Relaxed point defects in Mg4TiN4 (Cmcm)

Each is one defect in a periodic cell, named by the atoms that it adds and removes. Nearby atoms may have rearranged, and its site needn't be the most stable one. Unless it was free, the lattice is the bulk crystal's, which may come from another functional.

One N vacancy (Mg32N31Ti8, charge +3), loosely relaxed in r2SCAN:
71
Lattice="0 7.8864 -6.5734 0 7.8864 6.5734 8.4398 0 -6.5734" pbc="T T T"
N 8.436 6.313 -9.852
Mg 7.095 7.932 -9.827
N 6.733 4.231 -8.26
Ti 8.435 5.195 -8.241
Mg 5.536 6.14 -8.207
N 5.911 8.22 -8.199
Ti 4.222 9.165 -8.196
N 6.791 12.116 -8.245
Ti 8.437 13.13 -8.17
Mg 7.125 10.056 -8.065
Mg 5.582 3.879 -6.609
N 4.227 5.559 -6.6
N 8.438 6.258 -6.609
Mg 1.519 7.757 -6.588
Mg 7.104 7.871 -6.58
Mg 5.557 11.85 -6.564
N 4.233 10.206 -6.549
Mg 7.111 5.681 -5.066
N 5.935 7.546 -4.955
Mg 5.496 1.765 -4.877
N 6.762 3.576 -4.899
Mg 1.272 5.717 -4.862
Ti 4.236 6.627 -4.943
N 2.52 7.602 -4.89
Mg 5.511 9.612 -4.947
Mg 2.936 9.651 -4.876
N 6.756 11.519 -4.932
Mg 7.161 13.602 -4.865
Mg 2.92 4.026 -3.354
N 8.438 6.073 -3.382
Mg 5.522 11.907 -3.353
N 4.156 2.344 -3.272
Mg 5.527 3.939 -3.266
N 4.235 5.586 -3.287
Mg 7.114 7.765 -3.331
Mg 1.343 7.928 -3.251
N 4.279 10.23 -3.272
Mg 2.914 11.83 -3.267
N 4.212 13.473 -3.286
N 0.003 9.561 -3.11
Mg 1.483 2.233 -2.104
Mg 6.968 10.116 -2.102
N 2.462 0.333 -1.684
N 1.707 4.24 -1.688
Mg 5.454 6.146 -1.689
N 5.981 8.227 -1.685
N 1.65 12.121 -1.67
Mg 2.992 14.031 -1.688
Mg 2.908 6.139 -1.632
N 2.53 8.215 -1.624
Ti 4.21 9.165 -1.625
Mg 1.322 10.058 -1.492
Mg 2.857 3.881 -0.037
N 4.217 5.557 -0.025
Mg 6.924 7.761 -0.016
Mg 1.335 7.868 -0.007
N 0.003 9.472 0.03
N 4.203 10.207 0.022
Mg 2.883 11.854 0.011
N 0 14.275 0.03
Mg 1.324 5.683 1.507
Ti 4.212 6.626 1.63
N 2.506 7.541 1.619
Mg 2.923 9.612 1.625
Ti 0.004 10.552 1.616
N 1.684 11.525 1.643
N 1.68 3.585 1.674
N 5.919 7.608 1.68
Ti 0.005 3.304 2.576
Mg 1.329 7.76 3.245
N 0.005 9.399 3.248

One N vacancy (Mg32N31Ti8, charge -1), loosely relaxed in r2SCAN:
71
Lattice="0 7.8864 -6.5734 0 7.8864 6.5734 8.4398 0 -6.5734" pbc="T T T"
N 8.435 6.26 -9.876
Mg 7.072 7.863 -9.852
N 8.371 9.485 -9.844
N 6.737 4.267 -8.209
Ti 8.432 5.223 -8.201
Mg 5.503 6.13 -8.195
N 2.507 8.212 -8.186
N 5.911 8.188 -8.212
Ti 4.222 9.159 -8.208
Mg 7.129 10.085 -8.216
N 6.737 12.154 -8.231
Ti 8.432 13.108 -8.236
N 8.364 1.599 -6.595
Mg 5.571 3.941 -6.559
N 4.215 5.533 -6.614
N 8.435 6.324 -6.59
Mg 7.084 7.894 -6.57
N 8.426 9.532 -6.595
N 4.274 10.217 -6.558
Mg 5.571 11.845 -6.584
N 8.435 14.145 -6.561
Mg 1.329 7.891 -6.539
Mg 5.56 1.761 -4.934
N 6.727 3.624 -4.932
Mg 7.216 5.629 -4.932
Mg 1.282 5.664 -4.931
Ti 4.24 6.552 -4.932
N 2.517 7.424 -4.933
N 5.911 7.573 -4.932
Mg 3.021 9.451 -4.937
Mg 5.563 9.67 -4.933
N 6.752 11.535 -4.932
Mg 7.148 13.588 -4.931
Mg 2.847 11.818 -3.417
N 4.235 2.318 -3.291
Mg 5.569 3.94 -3.306
N 4.215 5.532 -3.251
N 8.434 6.324 -3.272
Mg 1.332 7.89 -3.324
Mg 7.086 7.895 -3.295
N 8.427 9.533 -3.27
N 4.269 10.216 -3.308
Mg 5.567 11.844 -3.281
N 4.245 13.451 -3.275
Mg 2.877 3.929 -3.247
Mg 5.501 6.128 -1.671
N 2.507 8.211 -1.676
N 5.91 8.187 -1.655
Ti 4.222 9.158 -1.657
Mg 1.273 10.089 -1.717
Mg 7.128 10.083 -1.65
N 1.71 12.14 -1.709
Mg 2.933 14.012 -1.675
Mg 1.273 2.203 -1.571
N 1.711 4.254 -1.58
Mg 2.931 6.125 -1.616
N 4.243 5.565 -0.017
Mg 1.344 7.943 -0.022
Mg 7.069 7.863 -0.015
N 4.236 10.204 -0.001
Mg 2.878 11.815 -0.043
Mg 2.848 3.93 0.128
Ti 0.101 2.603 1.639
Mg 1.284 5.822 1.643
Ti 4.194 6.61 1.641
N 2.508 7.636 1.641
N 5.91 7.559 1.641
Mg 2.977 9.662 1.64
Ti 0.016 10.58 1.641
N 1.734 11.51 1.641
Mg 1.344 7.944 3.305

One Ti vacancy (Mg32N32Ti7, charge -4), loosely relaxed in r2SCAN:
71
Lattice="0 7.8864 -6.5734 0 7.8864 6.5734 8.4398 0 -6.5734" pbc="T T T"
Mg 7.222 7.906 -9.827
Mg 5.576 6.089 -8.25
Ti 4.273 9.115 -8.264
N 6.81 4.26 -8.247
N 5.968 8.139 -8.229
N 2.572 8.15 -8.247
Mg 7.22 10.065 -8.233
N 6.807 12.145 -8.184
N 4.253 5.482 -6.669
N 4.319 10.215 -6.72
Mg 5.617 3.919 -6.599
N 8.423 6.328 -6.574
Mg 1.486 7.988 -6.51
Mg 7.024 7.972 -6.497
Mg 5.675 11.739 -6.494
Mg 5.658 1.807 -4.93
N 6.652 3.677 -4.929
Mg 7.218 5.622 -4.929
Mg 1.357 5.672 -4.929
Ti 4.286 6.405 -4.928
N 2.704 7.49 -4.928
N 5.837 7.485 -4.929
Mg 4.208 9.16 -4.928
N 6.937 11.711 -4.929
Mg 7.246 13.683 -4.928
N 6.015 15.467 -4.928
Mg 7.025 7.971 -3.36
Mg 2.933 11.746 -3.369
Mg 5.676 11.739 -3.363
N 4.278 2.288 -3.322
Mg 2.932 3.897 -3.254
Mg 5.616 3.918 -3.26
N 0.126 6.284 -3.299
N 8.422 6.326 -3.282
Mg 1.487 7.99 -3.346
N 4.328 13.414 -3.301
N 4.253 5.482 -3.188
N 0.061 9.46 -3.15
N 4.319 10.215 -3.136
Mg 1.309 10.086 -1.672
N 1.757 12.149 -1.66
Mg 2.989 13.98 -1.691
Mg 1.311 2.2 -1.613
N 1.759 4.264 -1.624
Ti 0.059 5.234 -1.639
Mg 2.989 6.096 -1.593
Mg 5.576 6.089 -1.607
N 5.971 8.138 -1.628
N 2.574 8.152 -1.61
Ti 4.278 9.114 -1.593
Mg 7.221 10.066 -1.624
Ti 0.057 13.118 -1.644
N 0.062 1.574 -0.135
N 4.327 5.528 0.017
Mg 1.332 7.909 -0.013
Mg 7.224 7.906 -0.029
N 0.019 9.529 0.014
N 4.277 10.176 0.037
Mg 2.931 11.784 -0.031
N 0.125 14.169 0.016
Mg 2.932 3.86 0.086
Mg 0.126 2.731 1.644
N 1.785 3.873 1.645
Mg 1.331 5.757 1.645
Ti 4.296 6.589 1.645
N 2.548 7.572 1.644
Mg 3.037 9.608 1.644
Ti 0.031 10.605 1.645
N 1.804 11.502 1.645
Mg 1.332 7.908 3.301
N 0.021 9.528 3.276

One Ti vacancy (Mg32N32Ti7, charge -3, atomic moments summing to 0.7 μB), loosely relaxed in r2SCAN:
71
Lattice="0 7.8864 -6.5734 0 7.8864 6.5734 8.4398 0 -6.5734" pbc="T T T"
Mg 7.241 7.913 -9.832
Mg 5.571 6.094 -8.256
N 2.586 8.148 -8.252
Ti 4.279 9.116 -8.261
N 6.807 4.262 -8.243
N 5.983 8.151 -8.238
Mg 7.239 10.071 -8.234
N 6.805 12.147 -8.189
N 4.243 5.483 -6.681
N 4.319 10.206 -6.696
Mg 5.597 3.914 -6.607
N 8.422 6.323 -6.562
Mg 1.51 7.981 -6.515
Mg 7.026 7.975 -6.496
Mg 5.69 11.733 -6.492
Mg 5.608 1.799 -4.93
N 6.623 3.668 -4.929
Mg 7.187 5.623 -4.928
Mg 1.364 5.682 -4.929
Ti 4.277 6.39 -4.928
N 2.713 7.486 -4.929
N 5.834 7.475 -4.928
Mg 4.273 9.114 -4.929
N 6.944 11.712 -4.929
Mg 7.258 13.681 -4.929
N 6.03 15.473 -4.929
Mg 7.025 7.974 -3.36
Mg 2.983 11.737 -3.379
Mg 5.69 11.733 -3.365
N 4.248 2.29 -3.314
Mg 5.595 3.913 -3.251
N 0.14 6.283 -3.287
N 8.421 6.324 -3.293
Mg 1.513 7.981 -3.343
N 4.315 13.404 -3.324
Mg 2.915 3.907 -3.236
N 4.242 5.482 -3.175
N 0.097 9.472 -3.159
N 4.318 10.208 -3.162
Mg 1.332 10.071 -1.658
N 1.761 12.139 -1.728
Ti 0.049 13.121 -1.656
Mg 2.987 13.983 -1.706
Mg 1.33 2.183 -1.625
N 1.76 4.253 -1.554
Ti 0.049 5.236 -1.627
Mg 2.986 6.096 -1.577
Mg 5.57 6.093 -1.6
N 2.585 8.148 -1.606
N 5.98 8.149 -1.62
Ti 4.279 9.117 -1.597
Mg 7.238 10.07 -1.623
N 0.094 1.582 -0.129
N 4.312 5.516 0.042
Mg 1.333 7.915 -0.018
Mg 7.241 7.911 -0.027
N 0.029 9.533 0.011
N 4.249 10.177 0.03
Mg 2.916 11.794 -0.047
N 0.138 14.167 0.004
Mg 2.982 3.845 0.096
Mg 0.026 2.689 1.638
N 1.698 3.874 1.646
Mg 1.298 5.827 1.647
Ti 4.306 6.613 1.646
N 2.546 7.574 1.645
Mg 3.002 9.625 1.645
Ti 0.035 10.611 1.645
N 1.801 11.52 1.645
Mg 1.333 7.915 3.308
N 0.028 9.533 3.277

One interstitial N atom (Mg32N33Ti8, charge +1), loosely relaxed in r2SCAN:
73
Lattice="0 7.8864 -6.5734 0 7.8864 6.5734 8.4398 0 -6.5734" pbc="T T T"
N 8.383 9.517 -9.854
Mg 7.105 7.859 -9.798
N 7.134 3.849 -8.297
N 2.556 8.212 -8.197
N 5.906 8.266 -8.189
Ti 4.21 9.233 -8.195
Mg 7.085 10.087 -8.194
N 6.709 12.162 -8.189
Ti 8.418 13.064 -8.201
N 6.539 4.946 -8.086
Mg 5.126 6.416 -8.142
N 8.387 1.59 -6.581
Mg 7.137 7.86 -6.597
N 8.4 9.521 -6.555
Mg 5.419 4.007 -6.484
N 4.027 5.559 -6.531
Mg 1.381 7.944 -6.55
N 4.294 10.239 -6.514
Mg 5.596 11.855 -6.496
N 6.759 3.686 -4.988
Mg 7.274 5.682 -4.96
N 5.968 7.504 -4.962
Mg 5.6 1.738 -4.926
Mg 1.412 5.703 -4.936
Ti 4.223 6.634 -4.894
N 2.556 7.638 -4.899
Mg 5.59 9.608 -4.902
Mg 3.017 9.653 -4.926
Mg 7.273 13.567 -4.893
N 5.971 15.406 -4.878
N 6.765 11.558 -4.831
N 4.304 2.36 -3.298
Mg 2.927 3.944 -3.255
Mg 5.604 3.982 -3.312
N 4.212 5.577 -3.261
N 0.1 6.291 -3.296
Mg 7.113 7.758 -3.305
Mg 1.362 7.936 -3.295
N 8.399 9.438 -3.268
N 4.273 10.203 -3.256
Mg 5.467 11.868 -3.302
Mg 2.832 11.768 -3.242
N 4.106 13.443 -3.225
Mg 7.096 9.739 -1.651
Mg 1.178 2.307 -1.643
N 1.788 4.292 -1.62
Ti 0.136 5.319 -1.639
Mg 5.475 6.08 -1.615
Mg 2.94 6.166 -1.61
N 5.921 8.083 -1.632
N 2.503 8.242 -1.623
Ti 4.224 9.13 -1.624
Mg 1.198 10.046 -1.636
N 1.64 12.055 -1.628
Mg 2.681 13.945 -1.605
Mg 2.92 3.934 0.016
N 4.217 5.569 0.036
N 0.131 6.3 0.047
Mg 7.112 7.784 0.04
N 4.266 10.205 0.015
Mg 2.799 11.747 0.003
N 0.102 14.137 0.02
Mg 1.384 7.946 0.059
Ti 0.01 2.677 1.64
N 1.727 3.587 1.645
Mg 1.404 5.701 1.665
Ti 4.245 6.621 1.673
N 2.577 7.618 1.669
Mg 3.024 9.643 1.706
Ti 0.019 10.546 1.685
N 1.724 11.465 1.701
N 0.098 6.232 3.297
Mg 1.38 7.917 3.303

One interstitial N atom (Mg32N33Ti8, charge +3), loosely relaxed in r2SCAN:
73
Lattice="0 7.8864 -6.5734 0 7.8864 6.5734 8.4398 0 -6.5734" pbc="T T T"
N 8.417 6.297 -9.858
Mg 7.088 7.92 -9.838
N 2.497 8.174 -8.274
N 6.794 12.089 -8.259
N 6.756 4.188 -8.244
Mg 5.566 6.128 -8.218
N 5.923 8.223 -8.205
Ti 4.221 9.149 -8.203
Ti 8.439 13.113 -8.188
Mg 7.145 10.047 -8.059
Mg 5.55 3.876 -6.622
N 4.241 5.553 -6.612
N 8.416 6.24 -6.603
Mg 1.494 7.732 -6.631
Mg 7.104 7.865 -6.578
N 4.224 10.197 -6.557
Mg 5.575 11.835 -6.578
N 8.42 14.232 -6.559
Mg 7.08 5.688 -5.042
Ti 4.22 6.618 -4.955
N 5.916 7.548 -4.961
Mg 5.425 1.745 -4.889
N 6.695 3.6 -4.888
Mg 1.241 5.709 -4.889
N 2.496 7.591 -4.918
Mg 2.954 9.632 -4.886
Mg 5.512 9.615 -4.947
N 6.751 11.496 -4.941
Mg 7.134 13.586 -4.877
Ti 8.433 3.24 -4.038
Mg 2.884 4.019 -3.362
N 8.422 6.091 -3.384
Mg 7.118 7.779 -3.353
N 4.116 2.329 -3.28
N 4.226 5.571 -3.298
N 4.257 10.215 -3.286
Mg 2.937 11.83 -3.259
Mg 5.553 11.859 -3.334
N 4.26 13.451 -3.298
Mg 5.493 3.911 -3.24
Mg 1.354 7.889 -3.249
N 0.024 9.535 -3.085
Mg 1.482 2.192 -2.059
Mg 7.061 10.072 -2.034
N 1.708 4.223 -1.673
Ti 0 5.183 -1.667
Mg 5.481 6.138 -1.718
N 5.973 8.212 -1.711
N 1.668 12.124 -1.678
Mg 3.021 14.022 -1.706
Mg 2.938 6.126 -1.639
N 2.541 8.189 -1.634
Ti 4.22 9.152 -1.641
Mg 1.359 10.054 -1.489
N 0.019 1.697 -0.234
Mg 2.891 3.903 -0.034
N 4.254 5.552 -0.043
Mg 1.338 7.838 -0.026
Mg 6.933 7.753 -0.043
N 0.027 9.455 0.016
N 4.173 10.2 0.01
Mg 2.871 11.865 0.009
N 0.003 2.181 0.811
Mg 1.299 5.695 1.527
Ti 4.227 6.609 1.617
N 2.511 7.513 1.605
Mg 2.869 9.611 1.613
Ti 0.006 10.54 1.609
N 1.67 11.536 1.627
N 1.717 3.633 1.683
N 5.923 7.616 1.661
Mg 1.343 7.747 3.238
N 0.037 9.387 3.216

One interstitial N atom (Mg32N33Ti8, charge -3), loosely relaxed in r2SCAN:
73
Lattice="0 7.8864 -6.5734 0 7.8864 6.5734 8.4398 0 -6.5734" pbc="T T T"
Mg 7.044 8.018 -9.975
N 8.312 6.305 -9.884
N 2.673 8.048 -8.324
Ti 4.258 9.145 -8.295
Mg 5.708 6.069 -8.168
N 5.999 8.281 -8.226
Mg 7.357 10.099 -8.188
N 6.785 12.076 -8.2
Ti 8.43 13.142 -8.21
N 6.857 4.169 -8.136
Mg 1.337 7.749 -6.793
N 4.088 10.224 -6.679
N 8.367 6.358 -6.611
Mg 5.512 11.77 -6.648
N 4.385 5.559 -6.545
Mg 7.142 8.017 -6.546
N 8.288 14.162 -6.544
Mg 5.788 3.738 -6.325
N 6.663 1.878 -5.743
Mg 2.448 9.652 -5.387
Ti 4.192 6.696 -4.987
N 2.425 7.473 -5.002
Mg 5.18 9.706 -4.957
Ti 8.225 2.592 -4.948
Mg 1.119 5.77 -4.938
N 5.854 7.817 -4.934
Ti 8.412 10.629 -4.936
N 6.615 11.409 -4.922
N 7.171 4.202 -4.768
Mg 6.981 13.486 -4.83
N 5.782 15.157 -4.844
Mg 6.766 6.059 -4.704
N 4.123 2.358 -3.374
Mg 5.734 3.815 -3.372
Mg 2.981 4.082 -3.415
N 4.437 5.595 -3.382
Mg 2.867 11.808 -3.366
Mg 1.328 7.889 -3.286
N 4.122 10.171 -3.25
N 8.3 6.442 -3.188
Mg 7.111 8.194 -3.249
N 0.086 9.519 -3.207
N 4.337 13.295 -3.211
Mg 5.598 11.645 -3.114
Mg 1.567 2.247 -1.83
N 1.796 4.422 -1.78
Ti 0.036 5.263 -1.658
Mg 3.101 6.14 -1.734
Mg 5.68 6.119 -1.682
N 2.545 8.082 -1.691
Ti 4.201 9.123 -1.662
N 1.731 12.266 -1.659
Mg 3.128 13.962 -1.714
N 5.947 8.213 -1.61
Mg 1.512 10.07 -1.59
Mg 7.417 10.075 -1.145
N 0.697 1.731 -0.087
N 4.273 5.518 -0.115
N 3.884 10.205 -0.069
Mg 2.784 4.061 -0.028
Mg 1.454 7.749 0.012
N 0.189 9.532 0.036
Mg 2.904 11.961 0.001
Mg 6.949 7.889 0.165
Mg 4.926 9.139 1.503
N 1.729 3.676 1.619
N 2.716 7.712 1.623
Mg 2.561 9.786 1.577
N 1.638 11.693 1.616
Mg 0.578 5.252 1.682
Ti 4.147 6.4 1.655
Mg 1.432 7.779 3.205
N 0.241 9.55 3.206

One interstitial N atom (Mg32N33Ti8, charge +2, atomic moments summing to 0.7 μB), loosely relaxed in r2SCAN:
73
Lattice="0 7.8864 -6.5734 0 7.8864 6.5734 8.4398 0 -6.5734" pbc="T T T"
N 8.42 6.297 -9.856
Mg 7.092 7.92 -9.84
N 2.502 8.17 -8.267
N 6.752 4.211 -8.242
Mg 5.551 6.131 -8.216
N 5.927 8.217 -8.203
Ti 4.218 9.14 -8.202
N 6.764 12.108 -8.219
Mg 7.147 10.063 -8.082
Mg 5.564 3.888 -6.609
N 4.249 5.559 -6.595
N 8.418 6.243 -6.59
Mg 1.436 7.757 -6.635
Mg 7.104 7.869 -6.57
N 4.21 10.197 -6.555
Mg 5.552 11.833 -6.565
N 8.421 14.176 -6.552
Mg 7.087 5.689 -5.012
N 5.91 7.552 -4.956
Mg 5.439 1.754 -4.886
N 6.66 3.608 -4.867
Mg 1.246 5.703 -4.895
Ti 4.207 6.628 -4.945
N 2.482 7.592 -4.93
Mg 2.943 9.641 -4.889
Mg 5.5 9.615 -4.937
N 1.753 11.526 -4.875
N 6.733 11.497 -4.933
Mg 7.139 13.586 -4.888
Ti 8.433 3.129 -4.218
N 8.424 6.124 -3.358
N 4.124 2.328 -3.268
Mg 2.887 4.015 -3.348
N 4.229 5.579 -3.288
Mg 7.113 7.792 -3.348
Mg 1.349 7.896 -3.252
N 4.257 10.211 -3.275
Mg 5.548 11.863 -3.32
N 4.251 13.46 -3.292
Mg 5.496 3.92 -3.224
Mg 2.936 11.831 -3.245
N 0.018 9.543 -3.091
Mg 1.428 2.199 -2.021
Mg 7.101 10.086 -1.999
N 1.714 4.239 -1.671
Ti 0.003 5.186 -1.66
Mg 5.491 6.135 -1.683
N 5.976 8.208 -1.697
Mg 3.006 14.016 -1.679
Mg 2.944 6.134 -1.64
N 2.537 8.192 -1.632
Ti 4.228 9.144 -1.636
N 1.7 12.136 -1.644
Ti 0.002 13.084 -1.613
Mg 1.344 10.067 -1.511
N 0.038 1.546 -0.409
Mg 2.881 3.913 -0.024
N 4.238 5.558 -0.024
Mg 1.335 7.849 -0.019
Mg 7.003 7.784 -0.041
N 0.021 9.468 0.009
N 4.191 10.199 0.013
Mg 2.892 11.857 0.023
N 0.022 2.124 0.646
Mg 1.295 5.695 1.554
Ti 4.229 6.624 1.625
N 2.51 7.524 1.611
N 5.934 7.614 1.647
Mg 2.886 9.615 1.628
Ti 0 10.557 1.601
N 1.683 11.53 1.633
Mg 1.343 7.765 3.244
N 0.031 9.399 3.176

One interstitial Mg atom (Mg33N32Ti8, charge +1, atomic moments summing to 0.5 μB), relaxed in r2SCAN:
73
Lattice="0 7.8864 -6.5734 0 7.8864 6.5734 8.4398 0 -6.5734" pbc="T T T"
N 8.407 6.356 -10.063
Mg 7.034 7.907 -9.87
N 6.831 4.258 -8.189
Mg 5.451 6.175 -8.19
N 2.5 8.215 -8.225
N 5.904 8.208 -8.197
Ti 4.204 9.164 -8.224
N 6.736 12.129 -8.212
Ti 8.424 13.106 -8.218
Mg 7.148 10.061 -8.111
N 8.435 1.754 -6.579
Mg 5.516 3.945 -6.582
Mg 8.421 3.951 -6.575
N 4.208 5.563 -6.577
N 8.413 6.15 -6.568
Mg 7.09 7.834 -6.564
Mg 1.318 7.956 -6.583
N 4.201 10.226 -6.569
Mg 5.543 11.828 -6.579
N 8.409 14.228 -6.62
N 8.438 9.448 -6.527
Mg 5.418 1.721 -4.951
N 6.809 3.65 -4.963
Mg 1.26 5.728 -5.037
Mg 2.958 9.615 -4.956
Mg 7.107 13.612 -5.038
Ti 4.203 6.626 -4.922
N 2.503 7.582 -4.95
N 5.907 7.574 -4.922
Mg 5.509 9.646 -4.938
Ti 8.424 10.57 -4.929
N 6.723 11.524 -4.937
Mg 7.09 5.745 -4.823
Ti 8.403 2.526 -4.661
N 4.174 2.342 -3.308
Mg 5.56 3.912 -3.278
Mg 2.849 3.992 -3.296
N 4.235 5.562 -3.264
N 8.414 6.292 -3.281
Mg 1.374 7.882 -3.276
Mg 7.085 7.9 -3.291
N 8.434 9.495 -3.293
N 4.21 10.233 -3.313
Mg 2.845 11.815 -3.288
Mg 5.564 11.863 -3.285
N 4.199 13.445 -3.259
N 0.001 9.433 -3.085
Ti 0.009 5.378 -1.913
Mg 1.318 2.158 -1.752
N 5.922 8.226 -1.65
Mg 7.123 10.048 -1.749
N 1.6 4.252 -1.612
Mg 5.544 6.142 -1.634
Mg 2.991 6.183 -1.621
N 2.531 8.208 -1.625
Ti 4.22 9.182 -1.648
N 1.686 12.152 -1.636
Mg 2.9 14.03 -1.633
Mg 1.3 10.065 -1.536
Mg 2.893 3.958 0.007
N 4.223 5.557 -0.012
Mg 1.327 7.819 -0.009
Mg 7.081 7.971 0.008
N 4.185 10.233 0.013
Mg 2.865 11.847 0.006
N 1.579 3.645 1.615
Ti 4.188 6.609 1.649
N 2.487 7.564 1.649
N 5.878 7.583 1.624
Mg 2.865 9.648 1.635
N 1.672 11.546 1.638
Mg 1.284 5.741 1.745
Mg 1.324 7.887 3.29

One interstitial Ti atom (Mg32N32Ti9, charge +4), loosely relaxed in r2SCAN:
73
Lattice="0 7.8864 -6.5734 0 7.8864 6.5734 8.4398 0 -6.5734" pbc="T T T"
N 8.422 6.356 -10.065
Mg 7.019 7.903 -9.859
Mg 5.357 6.26 -8.177
N 2.508 8.236 -8.231
N 5.931 8.222 -8.179
Ti 4.202 9.18 -8.225
N 6.754 12.102 -8.228
Ti 8.418 13.104 -8.219
N 6.899 4.183 -8.095
Mg 7.167 10.051 -8.066
N 8.43 1.857 -6.576
Mg 5.393 3.94 -6.578
N 4.17 5.571 -6.589
Mg 1.337 7.97 -6.605
N 4.2 10.239 -6.576
Mg 5.548 11.831 -6.586
N 8.413 14.255 -6.63
Ti 8.16 4.018 -6.535
N 8.409 6.027 -6.55
Mg 7.093 7.831 -6.544
Mg 1.27 5.745 -5.079
Mg 7.105 13.611 -5.075
Mg 5.29 1.621 -4.975
N 6.887 3.724 -5.048
N 2.494 7.592 -4.963
Mg 3.03 9.583 -4.964
Mg 5.541 9.665 -4.952
Ti 4.205 6.639 -4.94
N 5.904 7.592 -4.925
Ti 8.43 10.573 -4.925
N 6.735 11.536 -4.929
Mg 7.002 5.799 -4.699
N 4.177 2.334 -3.334
Mg 5.563 3.871 -3.264
Mg 2.89 4.007 -3.341
N 4.297 5.559 -3.298
N 8.39 6.311 -3.265
Mg 1.405 7.882 -3.29
Mg 7.081 7.935 -3.295
N 4.228 10.22 -3.304
Mg 2.876 11.8 -3.266
Mg 5.565 11.865 -3.291
N 4.216 13.44 -3.245
N 0.013 9.423 -3.099
Ti 0.057 5.351 -1.994
Mg 1.342 2.201 -1.775
Mg 7.11 9.995 -1.776
Ti 4.201 9.153 -1.655
N 1.663 12.139 -1.662
Mg 2.846 14.025 -1.651
N 1.622 4.297 -1.639
Mg 5.601 6.137 -1.64
Mg 3.077 6.184 -1.642
N 2.515 8.158 -1.632
N 5.921 8.24 -1.646
Mg 1.321 10.041 -1.514
Mg 2.895 3.977 0.009
N 4.245 5.563 -0.009
Mg 1.368 7.791 0.013
Mg 7.074 7.965 -0.002
N 4.13 10.218 0.004
Mg 2.806 11.851 -0.003
N 0.032 9.408 0.063
N 1.565 3.666 1.612
N 5.909 7.579 1.627
Mg 2.783 9.652 1.641
N 1.652 11.569 1.649
Ti 4.208 6.6 1.654
N 2.491 7.526 1.674
Mg 1.28 5.739 1.822
Ti 0.055 2.521 1.952
Mg 1.315 7.9 3.303
N 0.005 9.518 3.292

One interstitial Ti atom (Mg32N32Ti9, charge +3, atomic moments summing to 0.9 μB), loosely relaxed in r2SCAN:
73
Lattice="0 7.8864 -6.5734 0 7.8864 6.5734 8.4398 0 -6.5734" pbc="T T T"
N 8.419 6.352 -10.046
Mg 7.03 7.899 -9.859
N 8.428 9.438 -9.672
Ti 8.421 5.37 -8.485
Mg 5.379 6.224 -8.182
N 2.502 8.222 -8.229
N 5.913 8.209 -8.19
Ti 4.202 9.167 -8.221
N 6.737 12.125 -8.227
Ti 8.418 13.107 -8.224
N 6.86 4.212 -8.144
Mg 7.139 10.061 -8.101
N 8.427 1.797 -6.601
Mg 5.481 3.947 -6.576
Ti 8.423 3.952 -6.574
N 4.188 5.561 -6.581
Mg 7.078 7.846 -6.551
Mg 1.329 7.949 -6.595
N 4.219 10.228 -6.566
Mg 5.564 11.835 -6.576
N 8.416 14.236 -6.624
N 8.419 6.112 -6.547
N 8.433 9.442 -6.523
Mg 5.364 1.683 -4.96
N 6.856 3.685 -5.005
Mg 1.269 5.73 -5.046
N 2.494 7.584 -4.957
Mg 3.022 9.571 -4.965
Mg 7.123 13.616 -5.043
Ti 4.204 6.622 -4.926
N 5.905 7.569 -4.918
Mg 5.546 9.659 -4.931
Ti 8.427 10.57 -4.924
N 6.734 11.541 -4.922
Mg 7.083 5.769 -4.795
Ti 8.427 2.534 -4.658
N 4.182 2.342 -3.31
Mg 5.554 3.913 -3.282
Mg 2.855 3.994 -3.294
N 4.224 5.565 -3.263
N 8.418 6.297 -3.281
Mg 1.377 7.891 -3.288
Mg 7.085 7.898 -3.29
N 8.431 9.493 -3.294
N 4.212 10.226 -3.312
Mg 2.854 11.806 -3.284
Mg 5.555 11.871 -3.288
N 4.194 13.45 -3.262
Mg 1.327 2.139 -1.783
Mg 7.1 10.02 -1.782
N 5.909 8.232 -1.657
N 1.672 12.137 -1.652
N 1.555 4.224 -1.569
Mg 5.561 6.135 -1.644
Mg 3.035 6.216 -1.612
N 2.5 8.197 -1.625
Ti 4.196 9.167 -1.649
Mg 2.858 14.018 -1.643
Mg 1.286 10.061 -1.53
Mg 2.928 3.956 0.002
N 4.23 5.563 -0.008
Mg 1.336 7.837 0.016
Mg 7.072 7.954 -0.017
N 4.177 10.227 0.007
Mg 2.843 11.842 0.002
N 1.549 3.689 1.57
Ti 4.21 6.622 1.649
N 5.907 7.593 1.624
Mg 2.842 9.658 1.643
N 2.5 7.56 1.657
N 1.668 11.552 1.653
Mg 1.309 5.769 1.781
Mg 1.324 7.891 3.289
